Relaxed structures from a DFT study of these cases:
- Sn in place of one Pd atom in the top plane of the Pd(100) surface
- Sn in place of one Pd atom 1.9 Å below the Pd(100) surface
- Sn in place of one Pd atom 3.9 Å below the Pd(100) surface

They can include metastable forms, forms that only their symmetry keeps from distorting, and reference structures, such as a clean host or a free molecule. Many lattices were held, and may come from another functional. Learned potentials proposed many of the starting structures, and made any amorphous part.

A slab (47 Pd and 1 Sn atoms), relaxed in rev-vdW-DF2 with the first 16 atoms held:
48
Lattice="7.8173 0 0 0 7.8173 0 0 0 23.3" pbc="T T F"
Pd 0 0 5.5
Pd 3.909 0 5.5
Pd 1.954 1.954 5.5
Pd 5.863 1.954 5.5
Pd 0 3.909 5.5
Pd 3.909 3.909 5.5
Pd 1.954 5.863 5.5
Pd 5.863 5.863 5.5
Pd 1.954 0 7.454
Pd 5.863 0 7.454
Pd 0 1.954 7.454
Pd 3.909 1.954 7.454
Pd 1.954 3.909 7.454
Pd 5.863 3.909 7.454
Pd 0 5.863 7.454
Pd 3.909 5.863 7.454
Pd 0.002 0 9.398
Pd 3.907 0 9.398
Pd 1.954 1.953 9.397
Pd 5.863 1.959 9.407
Pd 3.913 3.909 9.408
Pd 7.813 3.909 9.408
Pd 1.954 5.865 9.398
Pd 5.863 5.859 9.407
Pd 5.863 0 11.345
Pd 1.954 3.909 11.346
Pd 1.954 0 11.365
Pd 0.007 1.948 11.361
Pd 3.901 1.947 11.361
Pd 5.863 3.909 11.371
Pd 0.007 5.87 11.361
Pd 3.902 5.871 11.361
Pd 3.91 0 13.327
Pd 7.816 0.001 13.327
Pd 1.955 1.956 13.33
Pd 5.863 1.952 13.314
Pd 0.004 3.909 13.314
Pd 3.906 3.909 13.314
Pd 1.955 5.863 13.33
Pd 5.863 5.865 13.315
Pd 5.864 0 15.275
Pd 0 1.955 15.268
Pd 3.909 1.954 15.268
Pd 1.955 3.909 15.276
Pd 5.863 3.909 15.255
Pd 0 5.864 15.268
Pd 3.909 5.864 15.268
Sn 1.954 0 15.381

A slab (47 Pd and 1 Sn atoms), relaxed in rev-vdW-DF2 with the first 16 atoms held:
48
Lattice="7.8173 0 0 0 7.8173 0 0 0 23.3" pbc="T T F"
Pd 0 0 5.5
Pd 3.909 0 5.5
Pd 1.954 1.954 5.5
Pd 5.863 1.954 5.5
Pd 0 3.909 5.5
Pd 3.909 3.909 5.5
Pd 1.954 5.863 5.5
Pd 5.863 5.863 5.5
Pd 1.954 0 7.454
Pd 5.863 0 7.454
Pd 0 1.954 7.454
Pd 3.909 1.954 7.454
Pd 1.954 3.909 7.454
Pd 5.863 3.909 7.454
Pd 0 5.863 7.454
Pd 3.909 5.863 7.454
Pd 0 0 9.396
Pd 3.909 0 9.398
Pd 1.954 1.954 9.408
Pd 5.864 1.954 9.408
Pd 0 3.909 9.398
Pd 3.909 3.909 9.419
Pd 1.954 5.864 9.408
Pd 5.864 5.864 9.408
Pd 1.954 0 11.368
Pd 5.863 0.001 11.368
Pd 3.909 1.95 11.371
Pd 0 1.955 11.368
Pd 1.949 3.909 11.372
Pd 5.868 3.909 11.372
Pd 0 5.864 11.368
Pd 3.909 5.868 11.372
Pd 3.909 0.001 13.347
Pd 1.953 1.954 13.343
Pd 5.864 1.954 13.343
Pd 0 3.909 13.347
Pd 3.908 3.909 13.309
Pd 1.953 5.864 13.343
Pd 5.863 5.865 13.343
Sn 0 0.001 13.402
Pd 1.974 0.001 15.322
Pd 5.842 0.001 15.322
Pd 0 1.975 15.322
Pd 3.908 1.971 15.272
Pd 1.97 3.909 15.272
Pd 5.846 3.909 15.272
Pd 0 5.844 15.322
Pd 3.907 5.847 15.272

A slab (47 Pd and 1 Sn atoms), relaxed in rev-vdW-DF2 with the first 16 atoms held:
48
Lattice="7.8173 0 0 0 7.8173 0 0 0 23.3" pbc="T T F"
Pd 0 0 5.5
Pd 3.909 0 5.5
Pd 1.954 1.954 5.5
Pd 5.863 1.954 5.5
Pd 0 3.909 5.5
Pd 3.909 3.909 5.5
Pd 1.954 5.863 5.5
Pd 5.863 5.863 5.5
Pd 1.954 0 7.454
Pd 5.863 0 7.454
Pd 0 1.954 7.454
Pd 3.909 1.954 7.454
Pd 1.954 3.909 7.454
Pd 5.863 3.909 7.454
Pd 0 5.863 7.454
Pd 3.909 5.863 7.454
Pd 3.915 0 9.408
Pd 7.811 0 9.408
Pd 1.955 1.962 9.407
Pd 5.863 1.958 9.417
Pd 3.912 3.909 9.418
Pd 7.814 3.909 9.418
Pd 1.954 5.856 9.407
Pd 5.863 5.86 9.417
Sn 1.954 0.001 11.404
Pd 5.863 0 11.391
Pd 3.912 1.957 11.39
Pd 7.815 1.957 11.39
Pd 1.954 3.908 11.391
Pd 5.863 3.909 11.394
Pd 3.911 5.861 11.39
Pd 7.816 5.861 11.39
Pd 0.005 3.909 13.35
Pd 3.904 3.909 13.35
Pd 3.916 0 13.375
Pd 7.81 0 13.375
Pd 5.863 1.949 13.352
Pd 1.955 1.962 13.375
Pd 1.954 5.855 13.375
Pd 5.863 5.868 13.351
Pd 1.955 0 15.31
Pd 3.918 1.964 15.3
Pd 7.808 1.964 15.3
Pd 1.954 3.909 15.326
Pd 5.863 3.909 15.273
Pd 3.917 5.853 15.3
Pd 7.808 5.853 15.3
Pd 5.863 7.816 15.326
